Relaxed structures from a DFT study of the gas-phase silylation Rh(acac)3 + SiH4 → Rh(SiH3)(acac)2 + Hacac; Hacac: acetylacetone (enol), acac: acetylacetonate

They can include metastable forms and fragments. Learned potentials proposed many of the starting structures.

A free molecule (10 C, 17 H, 4 O, 1 Rh and 1 Si atoms, singlet), relaxed in ωB97X-D3(BJ):
33
pbc="F F F"
Rh 0.186 -0.313 -0.194
C -3.395 -0.908 -2.438
H -3.783 -0.455 -3.36
H -4.091 -0.707 -1.609
H -3.338 -2 -2.559
C -2.03 -0.382 -2.064
O -1.524 -0.924 -1.03
C -1.434 0.621 -2.851
H -2.007 0.986 -3.704
C -0.133 1.13 -2.69
C 0.408 2.119 -3.694
H 1.345 1.725 -4.117
H -0.302 2.326 -4.505
H 0.654 3.056 -3.172
O 0.679 0.833 -1.756
C 3.662 0.463 2.17
H 4.416 0.217 1.408
H 3.997 0.1 3.151
H 3.571 1.56 2.198
C 2.334 -0.125 1.758
O 1.939 0.233 0.602
C 1.657 -0.989 2.637
H 2.134 -1.191 3.596
C 0.436 -1.638 2.383
C -0.142 -2.567 3.424
H -1.108 -2.163 3.762
H 0.522 -2.693 4.289
H -0.34 -3.546 2.963
O -0.27 -1.528 1.329
Si -0.837 1.398 0.838
H -0.477 2.689 0.192
H -0.413 1.44 2.265
H -2.315 1.235 0.78

The products' complex (15 C, 25 H, 6 O, 1 Rh and 1 Si atoms, singlet), relaxed in ωB97X-D3(BJ):
48
pbc="F F F"
Rh -1.194 -1.073 0.211
C -5.09 0.12 -1.046
H -5.636 -0.807 -0.813
H -5.27 0.823 -0.218
H -5.476 0.547 -1.981
C -3.613 -0.183 -1.115
O -3.138 -0.712 -0.058
C -2.898 0.116 -2.288
H -3.455 0.578 -3.102
C -1.55 -0.203 -2.538
C -0.955 0.081 -3.892
H -1.696 0.471 -4.601
H -0.516 -0.846 -4.292
H -0.135 0.807 -3.77
O -0.745 -0.736 -1.706
C 2.486 -0.488 -2.357
H 2.384 -0.537 -3.449
H 1.726 -1.131 -1.887
H 3.48 -0.848 -2.05
C 2.257 0.921 -1.877
O 1.743 1.768 -2.635
C 2.63 1.257 -0.519
H 3.059 0.494 0.128
C 2.435 2.525 -0.039
C 2.778 2.956 1.352
H 1.868 3.32 1.854
H 3.494 3.792 1.315
H 3.207 2.131 1.935
O 1.908 3.486 -0.785
C 2.756 -2.064 1.552
H 3.052 -2.878 2.229
H 3.261 -1.145 1.892
H 3.086 -2.287 0.529
C 1.261 -1.839 1.575
O 0.744 -1.535 0.454
C 0.582 -1.961 2.8
H 1.181 -2.231 3.67
C -0.801 -1.803 3.001
C -1.38 -2.013 4.379
H -2.164 -2.784 4.325
H -1.863 -1.08 4.708
H -0.621 -2.311 5.114
O -1.659 -1.493 2.113
Si -0.86 1.073 0.783
H 0.219 1.154 1.806
H -0.487 1.88 -0.406
H 1.712 3.056 -1.675
H -2.105 1.636 1.372

The products' complex (15 C, 25 H, 6 O, 1 Rh and 1 Si atoms, singlet), relaxed in ωB97X-D3(BJ):
48
pbc="F F F"
Rh -1.101 -1.145 0.325
C 2.398 -1.754 2.692
H 2.555 -1.88 3.771
H 2.945 -0.867 2.335
H 2.802 -2.627 2.157
C 0.942 -1.593 2.34
O 0.703 -1.53 1.09
C -0.021 -1.531 3.364
H 0.345 -1.591 4.389
C -1.414 -1.485 3.186
C -2.321 -1.544 4.391
H -2.933 -0.629 4.42
H -1.764 -1.643 5.332
H -3.011 -2.395 4.28
O -2.028 -1.404 2.073
C 3.246 -0.807 -0.89
H 2.296 -1.361 -0.839
H 3.565 -0.766 -1.943
H 4.004 -1.32 -0.283
C 3.001 0.578 -0.353
O 3.417 0.898 0.778
C 2.259 1.515 -1.172
H 1.891 1.204 -2.148
C 2.007 2.783 -0.723
C 1.239 3.809 -1.495
H 0.908 3.416 -2.465
H 1.865 4.701 -1.652
H 0.359 4.119 -0.911
O 2.427 3.206 0.462
C -4.576 -0.291 -2.018
H -4.725 -0.068 -3.083
H -5.167 -1.177 -1.742
H -4.946 0.55 -1.412
C -3.127 -0.539 -1.676
O -2.921 -0.84 -0.457
C -2.15 -0.43 -2.681
H -2.495 -0.163 -3.68
C -0.772 -0.666 -2.528
C 0.124 -0.516 -3.736
H 1.066 -1.056 -3.573
H 0.354 0.553 -3.88
H -0.365 -0.878 -4.65
O -0.178 -0.986 -1.45
Si -0.922 1.057 0.729
H 0.374 1.366 1.383
H -2.027 1.497 1.623
H -1.031 1.809 -0.553
H 2.904 2.42 0.873
